Relaxed surfaces of P4Ti8C8Ta8Se8Cs (P-6m2)

Miller indices refer to the conventional cell with roughly a = 6.5 Å, c = 17.6 Å. A slab's termination, or an adsorbate's site, needn't be the most stable one. Unless it was free, the lattice is the bulk crystal's, which may come from another functional.

A (0001) slab (16 C, 2 Cs, 8 P, 16 Se, 16 Ta and 16 Ti atoms), relaxed in r2SCAN:
74
Lattice="6.5701 0 0 0 11.3798 0 0 0 34.0915" pbc="T T F"
Cs 0 11.378 8.532
Se 1.659 0.963 11.322
Se 4.911 0.963 11.322
Se 0 3.796 11.302
Se 3.285 3.8 11.306
Se 1.643 6.632 11.303
Se 4.927 6.632 11.303
Se 0 9.457 11.321
Se 3.285 9.48 11.298
Ta 0 1.906 13.09
Ta 3.285 1.914 13.097
Ta 1.643 4.744 13.081
Ta 4.927 4.744 13.081
Ta 0 7.569 13.088
Ta 3.285 7.581 13.079
Ta 1.648 10.427 13.088
Ta 4.922 10.427 13.088
C 0 -0.001 14.236
C 3.285 0 14.24
C 1.641 2.849 14.245
C 4.929 2.849 14.245
C 0 5.688 14.243
C 3.285 5.691 14.241
C 1.643 8.532 14.238
C 4.927 8.532 14.238
Ti 1.642 0.947 15.386
Ti 4.928 0.947 15.386
Ti 0 3.796 15.387
Ti 3.285 3.797 15.389
Ti 1.644 6.64 15.388
Ti 4.926 6.64 15.388
Ti 0 9.482 15.384
Ti 3.285 9.481 15.386
P 0 1.896 17.045
P 3.285 1.897 17.046
P 1.643 4.742 17.048
P 4.927 4.742 17.048
P 0 7.587 17.046
P 3.285 7.586 17.046
P 1.642 10.432 17.044
P 4.928 10.432 17.044
Ti 1.641 0.95 18.704
Ti 4.929 0.95 18.704
Ti 0 3.791 18.705
Ti 3.285 3.792 18.707
Ti 1.643 6.637 18.706
Ti 4.927 6.637 18.706
Ti 0 9.487 18.703
Ti 3.285 9.486 18.705
C 1.644 8.539 19.847
C 4.926 8.539 19.847
C 3.285 11.378 19.848
C 0 0.001 19.851
C 1.642 2.842 19.853
C 4.928 2.842 19.853
C 0 5.69 19.851
C 3.285 5.689 19.856
Ta 0 1.891 21.012
Ta 3.285 1.879 21.004
Ta 1.637 4.737 21.003
Ta 4.933 4.737 21.003
Ta 0 7.604 20.995
Ta 3.285 7.596 21.001
Ta 1.642 10.434 21.01
Ta 4.929 10.434 21.01
Se 1.642 0.942 22.789
Se 4.928 0.942 22.789
Se 0 3.79 22.794
Se 3.285 3.767 22.771
Se 1.626 6.653 22.77
Se 4.944 6.653 22.77
Se 0 9.49 22.786
Se 3.285 9.486 22.789
Cs 3.285 5.688 25.56

A (0001) slab with O added as an adsorbate (16 C, 2 Cs, 1 O, 8 P, 16 Se, 16 Ta and 16 Ti atoms), relaxed in r2SCAN with the first 41 atoms held:
75
Lattice="6.5701 0 0 0 11.3798 0 0 0 34.0915" pbc="T T F"
Cs 0 11.378 7.282
Se 3.285 9.48 10.048
Se 1.659 0.963 10.072
Se 4.911 0.963 10.072
Se 0 3.796 10.052
Se 3.285 3.8 10.056
Se 1.643 6.632 10.053
Se 4.927 6.632 10.053
Se 0 9.457 10.071
Ta 0 1.906 11.84
Ta 3.285 1.914 11.847
Ta 1.643 4.744 11.831
Ta 4.927 4.744 11.831
Ta 0 7.569 11.838
Ta 3.285 7.581 11.829
Ta 1.648 10.427 11.838
Ta 4.922 10.427 11.838
C 0 -0.001 12.986
C 3.285 0 12.99
C 1.641 2.849 12.995
C 4.929 2.849 12.995
C 0 5.688 12.993
C 3.285 5.691 12.991
C 1.643 8.532 12.988
C 4.927 8.532 12.988
Ti 1.642 0.947 14.136
Ti 4.928 0.947 14.136
Ti 0 3.796 14.137
Ti 3.285 3.797 14.139
Ti 1.644 6.64 14.138
Ti 4.926 6.64 14.138
Ti 0 9.482 14.134
Ti 3.285 9.481 14.136
P 0 1.896 15.795
P 3.285 1.897 15.796
P 1.643 4.742 15.798
P 4.927 4.742 15.798
P 0 7.587 15.796
P 3.285 7.586 15.796
P 1.642 10.432 15.794
P 4.928 10.432 15.794
Ti 1.645 0.948 17.452
Ti 4.926 0.948 17.453
Ti -0.001 3.793 17.466
Ti 3.285 3.785 17.453
Ti 1.638 6.647 17.455
Ti 4.933 6.647 17.458
Ti 0 9.485 17.457
Ti 3.285 9.487 17.457
C 0 -0.001 18.6
C 1.648 2.839 18.602
C 4.921 2.839 18.601
C 3.286 5.695 18.595
C 6.569 5.703 18.599
C 1.642 8.539 18.603
C 4.929 8.537 18.606
C 3.285 11.375 18.599
Ta 3.285 1.878 19.75
Ta 0 1.863 19.764
Ta 1.654 4.763 19.752
Ta 4.912 4.754 19.753
Ta 0.007 7.599 19.76
Ta 3.28 7.602 19.762
Ta 1.646 10.43 19.766
Ta 4.925 10.428 19.767
Se 1.644 0.944 21.546
Se 4.924 0.946 21.547
Se 0.003 3.799 21.455
Se 3.27 3.774 21.517
Se 1.644 6.644 21.544
Se 4.932 6.656 21.531
Se 0.001 9.488 21.543
Se 3.284 9.487 21.545
O 6.551 3.882 23.154
Cs 4.407 4.876 24.543

A (0001) slab with O added as an adsorbate (16 C, 2 Cs, 1 O, 8 P, 16 Se, 16 Ta and 16 Ti atoms), relaxed in r2SCAN with the first 41 atoms held:
75
Lattice="6.5701 0 0 0 11.3798 0 0 0 34.0915" pbc="T T F"
Cs 0 11.378 7.282
Se 3.285 9.48 10.048
Se 1.659 0.963 10.072
Se 4.911 0.963 10.072
Se 0 3.796 10.052
Se 3.285 3.8 10.056
Se 1.643 6.632 10.053
Se 4.927 6.632 10.053
Se 0 9.457 10.071
Ta 0 1.906 11.84
Ta 3.285 1.914 11.847
Ta 1.643 4.744 11.831
Ta 4.927 4.744 11.831
Ta 0 7.569 11.838
Ta 3.285 7.581 11.829
Ta 1.648 10.427 11.838
Ta 4.922 10.427 11.838
C 0 -0.001 12.986
C 3.285 0 12.99
C 1.641 2.849 12.995
C 4.929 2.849 12.995
C 0 5.688 12.993
C 3.285 5.691 12.991
C 1.643 8.532 12.988
C 4.927 8.532 12.988
Ti 1.642 0.947 14.136
Ti 4.928 0.947 14.136
Ti 0 3.796 14.137
Ti 3.285 3.797 14.139
Ti 1.644 6.64 14.138
Ti 4.926 6.64 14.138
Ti 0 9.482 14.134
Ti 3.285 9.481 14.136
P 0 1.896 15.795
P 3.285 1.897 15.796
P 1.643 4.742 15.798
P 4.927 4.742 15.798
P 0 7.587 15.796
P 3.285 7.586 15.796
P 1.642 10.432 15.794
P 4.928 10.432 15.794
Ti 1.643 0.949 17.453
Ti 4.927 0.949 17.453
Ti 0 3.791 17.466
Ti 3.285 3.785 17.453
Ti 1.637 6.647 17.455
Ti 4.933 6.647 17.455
Ti 0 9.487 17.457
Ti 3.285 9.486 17.457
C 0 0.006 18.605
C 1.646 2.839 18.602
C 4.924 2.839 18.602
C 0 5.703 18.597
C 3.285 5.693 18.595
C 1.642 8.537 18.604
C 4.928 8.537 18.604
C 3.285 11.37 18.597
Ta 3.285 1.869 19.743
Ta 0 1.87 19.774
Ta 1.649 4.755 19.75
Ta 4.921 4.755 19.75
Ta 0 7.601 19.758
Ta 3.285 7.598 19.76
Ta 1.646 10.428 19.767
Ta 4.925 10.428 19.767
Se 1.646 0.943 21.547
Se 4.924 0.943 21.547
Se 0 3.825 21.488
Se 3.285 3.753 21.493
Se 1.639 6.648 21.535
Se 4.931 6.648 21.535
Se 0 9.487 21.543
Se 3.285 9.485 21.544
O 0 4.028 23.174
Cs 3.285 5.182 24.429

A (0001) slab (16 C, 2 Cs, 8 P, 16 Se, 16 Ta and 16 Ti atoms), relaxed in r2SCAN with the first 41 atoms held:
74
Lattice="6.5701 0 0 0 11.3798 0 0 0 34.0915" pbc="T T F"
Cs 0 11.378 7.282
Se 3.285 9.48 10.048
Se 1.659 0.963 10.072
Se 4.911 0.963 10.072
Se 0 3.796 10.052
Se 3.285 3.8 10.056
Se 1.643 6.632 10.053
Se 4.927 6.632 10.053
Se 0 9.457 10.071
Ta 0 1.906 11.84
Ta 3.285 1.914 11.847
Ta 1.643 4.744 11.831
Ta 4.927 4.744 11.831
Ta 0 7.569 11.838
Ta 3.285 7.581 11.829
Ta 1.648 10.427 11.838
Ta 4.922 10.427 11.838
C 0 -0.001 12.986
C 3.285 0 12.99
C 1.641 2.849 12.995
C 4.929 2.849 12.995
C 0 5.688 12.993
C 3.285 5.691 12.991
C 1.643 8.532 12.988
C 4.927 8.532 12.988
Ti 1.642 0.947 14.136
Ti 4.928 0.947 14.136
Ti 0 3.796 14.137
Ti 3.285 3.797 14.139
Ti 1.644 6.64 14.138
Ti 4.926 6.64 14.138
Ti 0 9.482 14.134
Ti 3.285 9.481 14.136
P 0 1.896 15.795
P 3.285 1.897 15.796
P 1.643 4.742 15.798
P 4.927 4.742 15.798
P 0 7.587 15.796
P 3.285 7.586 15.796
P 1.642 10.432 15.794
P 4.928 10.432 15.794
Ti 1.643 0.95 17.454
Ti 4.928 0.949 17.455
Ti 0 3.793 17.457
Ti 3.285 3.793 17.458
Ti 1.642 6.641 17.456
Ti 4.928 6.64 17.46
Ti 0 9.487 17.456
Ti 3.285 9.487 17.456
C 1.643 2.844 18.604
C 4.928 2.844 18.604
C 3.287 5.692 18.603
C 6.568 5.692 18.603
C 1.643 8.539 18.599
C 4.928 8.537 18.604
C 3.286 11.378 18.601
C 6.569 11.378 18.601
Ta 1.643 4.755 19.749
Ta 0.001 1.883 19.756
Ta 3.285 1.882 19.756
Ta 4.928 4.741 19.756
Ta 0.009 7.598 19.758
Ta 3.276 7.598 19.758
Ta 1.643 10.433 19.762
Ta 4.928 10.429 19.765
Se 1.643 0.943 21.539
Se 4.928 0.947 21.542
Se 0.018 3.783 21.523
Se 3.268 3.783 21.524
Se 1.643 6.643 21.543
Se 4.928 6.666 21.524
Se 0.002 9.489 21.54
Se 3.283 9.489 21.54
Cs 4.93 4.745 24.317
